Relaxed structures from a DFT study of the midpoint of the slip by 1/3[1-100] on (0001) in a random hcp Ti0.833Al0.167 alloy

They can include metastable forms and reference structures, such as a clean host or a free molecule. Learned potentials proposed many of the starting structures, and made any amorphous part.

The alloy (Al12Ti60), relaxed in r2SCAN with the slip held at 50% of its length:
72
Lattice="8.7089 -5.0281 0 0 10.0562 0 0.7257 0.419 13.9898" pbc="T T T"
Ti 5.762 3.337 1.145
Ti 2.828 3.357 1.142
Ti 2.928 8.426 1.111
Ti 5.866 -1.799 1.154
Ti 8.702 -1.749 1.204
Ti 4.476 0.733 1.187
Al 1.506 0.806 1.181
Ti 7.263 0.856 1.203
Ti 8.723 3.409 1.187
Ti 4.292 5.817 1.216
Al 7.221 5.79 1.169
Ti 1.357 5.896 1.201
Ti 8.75 -3.519 3.467
Ti 4.454 -0.963 3.488
Ti 7.248 -0.777 3.496
Ti 2.914 1.67 3.489
Al 5.768 1.676 3.495
Ti 8.623 1.75 3.532
Ti 1.461 4.202 3.52
Al 4.316 4.153 3.488
Ti 7.219 4.174 3.491
Ti 2.839 6.693 3.49
Ti 5.927 6.672 3.524
Ti 1.597 9.203 3.484
Al 5.858 -1.653 5.817
Ti 8.682 -1.748 5.779
Ti 1.501 0.79 5.804
Ti 4.391 0.856 5.823
Ti 7.227 0.955 5.835
Ti 5.737 3.395 5.789
Ti 1.34 5.8 5.802
Ti 4.338 5.845 5.763
Al 7.292 5.833 5.796
Ti 3.007 8.366 5.806
Ti 2.848 3.363 5.892
Ti 8.822 3.356 5.866
Ti 8.665 -3.376 8.125
Ti 4.372 -0.774 8.135
Al 8.73 1.686 8.135
Ti 5.841 1.755 8.112
Ti 7.242 4.219 8.129
Ti 2.875 6.726 8.091
Ti 5.752 6.734 8.085
Al 1.488 9.221 8.142
Ti 7.285 -0.795 8.162
Ti 1.404 4.164 8.222
Ti 4.277 4.219 8.193
Ti 2.917 1.695 8.253
Ti 5.842 -1.634 10.41
Al 8.674 3.328 10.396
Ti 5.786 3.367 10.439
Ti 1.501 5.89 10.417
Ti 7.161 5.904 10.363
Ti 8.748 -1.739 10.48
Ti 1.352 0.81 10.453
Ti 4.448 0.892 10.463
Ti 7.338 0.86 10.454
Ti 4.306 5.968 10.474
Ti 2.904 8.425 10.453
Al 2.874 3.342 10.599
Ti 5.13 -0.452 12.82
Al 7.984 4.668 12.789
Ti 6.471 7.032 12.847
Ti 0.772 7.211 12.8
Al 2.22 -0.354 12.854
Ti 7.983 -0.402 12.867
Ti 0.724 2.122 12.887
Ti 6.596 2.111 12.863
Ti 4.971 4.586 12.867
Ti 2.08 4.702 12.908
Ti 3.563 7.116 12.913
Ti 3.707 2.01 12.967

The alloy (Al12Ti60), relaxed in r2SCAN with the slip held at 50% of its length:
72
Lattice="8.7156 -5.0319 0 0 10.0639 0 -0.7263 -0.4193 13.9948" pbc="T T T"
Ti 5.08 -2.101 1.258
Ti 3.59 0.393 1.342
Ti 2.205 2.93 1.278
Ti 5.079 2.933 1.326
Ti 7.965 2.93 1.307
Ti 0.708 5.411 1.318
Al 3.631 5.496 1.257
Ti 6.513 5.453 1.299
Al 2.154 7.92 1.295
Ti 8.016 -2.192 1.361
Ti 0.739 0.443 1.386
Ti 6.509 0.49 1.411
Ti 3.661 -1.264 3.598
Ti 6.621 -1.266 3.567
Al 7.988 1.238 3.64
Ti 5.068 1.28 3.648
Ti 0.739 3.722 3.596
Ti 6.538 3.739 3.614
Ti 3.606 3.875 3.578
Al 2.201 6.308 3.591
Ti 0.722 8.706 3.624
Ti 7.988 -3.82 3.672
Ti 2.242 1.242 3.673
Ti 5.133 6.356 3.655
Al 3.66 0.371 5.95
Al 6.602 0.384 5.933
Ti 2.247 2.918 5.931
Ti 0.806 5.483 5.945
Ti 3.637 5.562 5.93
Ti 2.178 8.024 5.918
Ti 5.167 -2.039 5.985
Ti 8.056 -2.044 5.969
Ti 0.711 0.393 5.982
Ti 5.051 2.909 5.968
Ti 7.884 2.905 5.965
Ti 6.484 5.408 5.961
Ti 8.029 1.219 8.232
Ti 2.223 1.286 8.21
Ti 0.76 3.775 8.237
Ti 3.711 3.797 8.241
Ti 7.895 -3.694 8.261
Ti 3.533 -1.22 8.299
Al 6.552 -1.239 8.297
Ti 5.086 1.167 8.276
Ti 6.553 3.75 8.303
Ti 2.226 6.35 8.265
Al 5.071 6.3 8.278
Ti 0.664 8.812 8.261
Ti 0.655 0.514 10.541
Ti 2.158 3.015 10.549
Ti 5.061 -2.071 10.566
Ti 6.551 0.383 10.587
Ti 3.513 0.477 10.59
Ti 5.097 2.887 10.612
Ti 8.039 2.881 10.637
Ti 6.507 5.334 10.593
Al 0.744 5.449 10.584
Al 3.644 5.457 10.554
Ti 2.149 8.027 10.637
Ti 7.922 -2.041 10.657
Ti 5.089 6.224 12.781
Ti 7.894 -3.841 12.926
Ti 0.74 -1.183 12.894
Al 3.662 -1.225 12.877
Ti 5.045 1.236 12.941
Ti 2.08 1.292 12.86
Ti 6.52 3.658 12.944
Ti 0.715 3.778 12.9
Ti 3.655 3.759 12.855
Ti -0.665 6.261 12.915
Ti 2.242 6.301 12.851
Al 6.543 -1.255 12.978

The alloy (Al12Ti60), relaxed in r2SCAN with the slip held at 50% of its length:
72
Lattice="8.7156 -5.0319 0 0 10.0639 0 0 -0.8387 13.9797" pbc="T T T"
Ti 5.829 -1.663 1.173
Ti 8.622 -1.712 1.185
Ti 7.28 0.794 1.224
Ti 1.382 0.89 1.223
Ti 5.829 3.265 1.194
Ti 2.88 3.407 1.182
Ti 1.502 5.921 1.17
Ti 0.034 8.316 1.17
Al 2.916 -1.63 1.257
Ti 4.272 0.832 1.254
Ti 7.242 5.762 1.265
Al 4.402 5.925 1.284
Ti 4.393 -1.741 3.607
Ti 7.342 -1.651 3.59
Al 8.692 0.839 3.59
Ti 1.517 3.34 3.564
Ti 4.373 3.416 3.565
Ti 7.257 3.366 3.562
Al 2.917 5.863 3.61
Ti 2.963 0.756 3.681
Ti 5.749 0.828 3.671
Ti 0.029 0.869 3.65
Ti 5.904 5.941 3.745
Ti 1.374 8.289 3.686
Al 4.383 -0.057 5.941
Ti 1.439 -0.009 5.947
Al 7.327 -0.026 5.911
Ti 2.981 2.478 5.894
Ti 5.779 2.512 5.921
Ti 0.056 2.557 5.926
Ti 7.263 4.974 5.937
Ti 1.509 5.076 5.91
Ti 4.356 5.109 5.915
Ti 2.921 7.607 5.921
Ti 5.881 -2.429 5.96
Ti 8.59 2.481 5.957
Ti 8.637 -4.124 8.247
Ti 2.939 0.872 8.217
Ti 1.494 3.355 8.22
Ti 0.052 5.821 8.226
Al 7.275 -1.665 8.262
Ti 4.267 -1.635 8.3
Ti 5.803 0.769 8.258
Ti 7.261 3.317 8.29
Ti 4.437 3.369 8.254
Ti 2.946 5.929 8.251
Al 5.797 5.886 8.261
Ti 1.394 8.409 8.277
Ti 7.261 -0.034 10.517
Ti 1.383 0.085 10.535
Ti 5.785 -2.504 10.55
Ti 8.671 -2.436 10.583
Ti 4.252 0.036 10.565
Ti 5.813 2.477 10.609
Ti 2.894 2.6 10.558
Ti 7.221 4.927 10.563
Al 1.471 5.02 10.567
Al 4.377 5.046 10.575
Ti 0.052 7.5 10.586
Ti 2.86 7.596 10.645
Ti 5.844 5.783 12.849
Ti 8.608 -4.182 12.886
Al 4.344 -1.674 12.908
Al 7.218 -1.667 12.859
Ti 1.496 -1.617 12.939
Ti 5.786 0.759 12.918
Ti 2.863 0.89 12.879
Ti 1.38 3.342 12.912
Ti 7.326 3.278 12.895
Ti 4.393 3.403 12.94
Ti 0.013 5.799 12.88
Ti 2.967 5.862 12.9

The alloy (Al12Ti60), relaxed in r2SCAN with the slip held at 50% of its length:
72
Lattice="8.7156 -5.0319 0 0 10.0639 0 0.7263 -0.4193 13.9788" pbc="T T T"
Ti 8.604 -1.756 1.21
Al 2.934 -1.694 1.19
Ti 5.808 -1.612 1.17
Ti 4.19 0.788 1.199
Ti 8.695 3.288 1.229
Ti 2.893 3.358 1.207
Ti 5.783 3.424 1.212
Ti 1.53 5.889 1.203
Al 4.385 5.939 1.208
Ti 7.426 0.774 1.283
Ti 1.411 0.874 1.251
Ti 7.247 5.802 1.271
Ti 4.399 -0.826 3.423
Ti 5.787 1.718 3.366
Ti 1.54 -0.863 3.503
Ti 7.218 -0.934 3.538
Ti 2.958 1.699 3.542
Ti 1.381 4.152 3.483
Ti 4.301 4.281 3.519
Al 2.929 6.76 3.528
Ti 5.912 -3.37 3.647
Ti 8.776 -3.41 3.606
Al 8.707 1.686 3.57
Ti 7.315 4.126 3.58
Al 5.122 0.387 5.816
Ti 3.604 -1.998 5.887
Al 8.067 0.35 5.889
Ti 2.075 0.422 5.925
Ti 6.575 2.873 5.943
Ti 0.807 3.027 5.927
Ti 3.723 2.975 5.893
Ti 2.274 5.436 5.946
Ti 6.535 -2.107 6.028
Ti 7.876 5.393 5.968
Ti 5.116 5.523 6.032
Ti 0.712 7.991 5.966
Ti 2.139 -1.235 8.246
Ti 4.977 -1.21 8.238
Al 8.007 -1.249 8.249
Ti 6.528 1.171 8.213
Ti 0.634 1.326 8.228
Ti 3.665 1.299 8.16
Ti 2.23 3.762 8.196
Ti 5.167 3.781 8.234
Ti 0.75 6.241 8.182
Ti 3.677 6.377 8.233
Al 6.534 -3.768 8.296
Ti 7.994 3.743 8.267
Ti 7.977 0.399 10.526
Ti 2.106 0.502 10.514
Ti 4.99 0.463 10.532
Ti 3.616 3.013 10.543
Al 2.192 5.438 10.543
Ti 6.504 -2.074 10.553
Ti 3.594 -2.038 10.623
Ti 6.544 2.879 10.611
Ti 0.672 3.006 10.581
Ti 7.953 5.345 10.561
Al 5.104 5.462 10.563
Ti 0.789 7.918 10.578
Ti 3.568 1.298 12.833
Ti 6.574 6.198 12.843
Ti 9.344 -3.772 12.864
Al 5.07 -1.253 12.857
Ti 2.202 -1.193 12.913
Al 7.954 -1.241 12.86
Ti 6.521 1.187 12.924
Ti 8.054 3.693 12.891
Ti 2.11 3.778 12.887
Ti 5.095 3.804 12.892
Ti 0.778 6.236 12.865
Ti 3.682 6.272 12.866

The alloy (Al12Ti60), relaxed in r2SCAN with the slip held at 50% of its length:
72
Lattice="8.7156 -5.0319 0 0 10.0639 0 -0.7263 0.4193 13.987" pbc="T T T"
Al 2.952 -1.687 1.189
Ti 8.635 -1.716 1.161
Ti 5.828 -1.637 1.173
Ti 4.244 0.807 1.215
Ti 1.419 0.864 1.219
Ti 5.772 3.344 1.196
Ti 2.883 3.374 1.161
Ti 7.211 5.795 1.228
Ti 1.509 5.899 1.195
Al 4.384 5.928 1.166
Ti -0.005 8.324 1.18
Ti 7.358 0.814 1.264
Ti 4.361 -0.835 3.517
Ti 7.36 -0.846 3.544
Ti 0.015 1.637 3.533
Ti 2.966 1.689 3.54
Ti 5.816 1.656 3.532
Ti 1.465 4.136 3.503
Ti 7.268 4.172 3.526
Ti 4.289 4.289 3.455
Al 2.943 6.729 3.49
Ti 1.457 9.12 3.496
Ti 5.849 -3.306 3.591
Al 0.002 6.705 3.555
Ti 5.894 -1.577 5.82
Ti 1.434 0.765 5.801
Al 4.355 0.81 5.826
Ti 0.045 3.313 5.843
Ti 2.979 3.326 5.835
Ti 5.769 3.428 5.801
Ti 1.53 5.879 5.788
Ti 4.316 5.904 5.768
Ti 2.918 8.374 5.782
Ti 7.243 -4.156 5.851
Al 7.357 0.846 5.914
Ti -0.069 8.392 5.864
Ti 0.727 -0.374 8.239
Ti 5.1 2.056 8.203
Ti 2.13 2.161 8.245
Ti 3.717 4.541 8.223
Ti 6.57 4.545 8.219
Ti 0.657 4.648 8.194
Al 5.064 7.124 8.186
Ti 2.192 7.158 8.191
Ti 7.93 -2.881 8.262
Ti 3.6 -0.401 8.281
Al 6.537 -0.437 8.288
Ti 8.078 2.163 8.324
Ti 5.071 -1.276 10.529
Ti 6.514 1.214 10.506
Ti 0.656 1.336 10.531
Ti 3.53 1.323 10.505
Ti 2.155 3.868 10.52
Ti 6.474 6.16 10.55
Al 3.638 6.302 10.512
Ti 2.123 -1.204 10.572
Ti 7.963 -1.181 10.588
Ti 5.119 3.707 10.574
Ti 8.048 3.775 10.581
Al 0.748 6.288 10.553
Ti 2.129 2.141 12.845
Ti 5.108 7.047 12.812
Ti 7.884 -2.937 12.859
Ti 0.768 -0.354 12.916
Al 3.622 -0.416 12.853
Al 6.492 -0.408 12.851
Ti 5.067 2.023 12.907
Ti 8.014 2.022 12.881
Ti 6.588 4.533 12.884
Ti 0.671 4.623 12.878
Ti 3.668 4.648 12.878
Ti 2.225 7.117 12.855

The alloy (Al12Ti60), relaxed in r2SCAN with the slip held at 50% of its length:
72
Lattice="8.7156 -5.0319 0 0 10.0639 0 0 0.8387 13.9781" pbc="T T T"
Ti 8.626 -1.731 1.166
Ti 5.823 -1.627 1.171
Ti 4.227 0.797 1.196
Ti 7.384 0.809 1.234
Ti 1.427 0.874 1.234
Ti 8.7 3.296 1.159
Ti 2.899 3.365 1.179
Ti 5.771 3.368 1.199
Ti 7.215 5.788 1.218
Ti 1.513 5.897 1.188
Al 4.381 5.931 1.169
Al 2.94 8.373 1.172
Ti 7.363 -0.856 3.515
Ti 4.373 -0.847 3.481
Ti 0.002 1.646 3.541
Ti 2.971 1.673 3.542
Ti 5.804 1.654 3.459
Ti 1.457 4.136 3.471
Ti 7.262 4.137 3.505
Ti 4.32 4.303 3.488
Al 0.008 6.705 3.511
Al 2.942 6.739 3.496
Ti 5.846 6.788 3.55
Ti 1.442 9.133 3.482
Ti 1.452 0.785 5.839
Al 4.39 0.788 5.813
Al 7.307 0.816 5.791
Ti 2.951 3.331 5.846
Ti 8.627 3.344 5.848
Ti 7.209 5.836 5.838
Ti 1.518 5.855 5.801
Ti 2.89 8.457 5.807
Ti 5.886 -1.614 5.869
Ti 5.782 3.319 5.858
Ti 0.084 3.421 5.857
Ti 4.39 5.998 5.853
Ti 8.707 1.654 8.036
Ti 5.795 1.597 8.114
Ti 0.001 1.749 8.098
Ti 2.967 1.671 8.07
Ti 4.391 4.216 8.146
Ti 2.898 6.751 8.069
Ti 4.256 -0.838 8.157
Al 7.285 -0.841 8.206
Ti 1.537 4.231 8.15
Ti 7.24 4.238 8.191
Al 5.824 6.719 8.176
Ti 1.399 9.22 8.185
Ti 7.33 -3.401 10.547
Ti 1.387 1.74 10.51
Ti 4.32 1.653 10.482
Ti 7.192 1.67 10.525
Ti 2.887 4.27 10.541
Al 1.435 6.698 10.47
Al 4.36 6.748 10.493
Ti 2.887 -0.821 10.589
Ti 5.773 -0.794 10.577
Ti 8.649 -0.807 10.601
Ti 5.771 4.191 10.579
Ti 0.05 9.165 10.563
Ti 5.839 -2.599 12.771
Al 4.341 0.017 12.844
Al 7.223 0.018 12.85
Ti 2.867 2.554 12.807
Ti 7.309 4.935 12.839
Ti 0.042 7.479 12.813
Ti 2.936 7.521 12.826
Ti 8.637 -2.513 12.853
Ti 1.478 0.077 12.875
Ti 5.788 2.457 12.862
Ti 1.393 5.026 12.881
Ti 4.383 5.069 12.876

The alloy (Al12Ti60), relaxed in r2SCAN with the slip held at 50% of its length:
72
Lattice="8.7156 -5.0319 0 0 10.0639 0 0.7263 0.4193 13.9899" pbc="T T T"
Ti 8.636 -1.723 1.067
Ti 8.691 3.302 1.115
Ti 2.891 3.355 1.141
Ti 1.514 5.903 1.135
Ti 5.811 -1.643 1.151
Ti 4.233 0.809 1.181
Ti 7.349 0.805 1.212
Ti 1.433 0.862 1.244
Ti 5.781 3.367 1.172
Ti 7.232 5.788 1.201
Al 4.385 5.932 1.184
Al 2.949 8.383 1.18
Ti 1.453 4.146 3.44
Ti 8.724 -3.367 3.519
Ti 7.356 -0.868 3.475
Ti 4.369 -0.842 3.475
Ti 5.814 1.649 3.481
Ti 2.983 1.674 3.547
Al 8.721 1.663 3.488
Ti 7.277 4.144 3.47
Ti 4.321 4.302 3.469
Al 2.93 6.734 3.484
Ti 1.441 9.128 3.495
Ti 5.835 6.786 3.57
Ti 8.789 -1.634 5.813
Ti 1.43 0.809 5.821
Al 4.386 0.795 5.812
Al 7.336 0.814 5.791
Ti 2.964 3.339 5.795
Ti 5.766 3.334 5.785
Ti 8.622 3.32 5.805
Ti 7.226 5.839 5.805
Ti 1.525 5.889 5.796
Ti 4.369 5.956 5.827
Ti 2.91 8.448 5.79
Ti 5.881 -1.605 5.854
Ti 5.805 1.624 8.123
Ti 8.763 1.637 8.112
Ti 2.911 1.682 8.084
Ti 1.503 4.211 8.105
Ti 4.444 4.19 8.14
Ti 7.249 4.169 8.119
Al 5.798 6.711 8.146
Ti 2.955 6.779 8.123
Ti 1.385 9.257 8.139
Ti 8.642 -3.301 8.152
Ti 4.288 -0.791 8.197
Al 7.273 -0.834 8.16
Ti 5.774 -1.727 10.409
Ti 7.168 0.794 10.419
Ti 4.291 0.922 10.404
Ti 2.935 3.381 10.395
Ti 8.71 3.389 10.401
Al 1.449 5.877 10.402
Ti 8.714 -1.628 10.454
Ti 1.431 0.903 10.463
Ti 5.859 3.294 10.494
Ti 7.259 5.84 10.457
Al 4.342 5.857 10.486
Ti 2.824 8.442 10.49
Al 5.084 -0.397 12.784
Al 7.931 -0.416 12.832
Ti 3.531 2.169 12.831
Ti 7.988 4.519 12.778
Ti 2.194 4.635 12.82
Ti 0.703 7.065 12.846
Ti 6.64 -3.014 12.877
Ti 2.185 -0.445 12.898
Ti 0.682 2.002 12.88
Ti 6.461 2.077 12.912
Ti 5.096 4.677 12.912
Ti 3.741 7.167 12.888
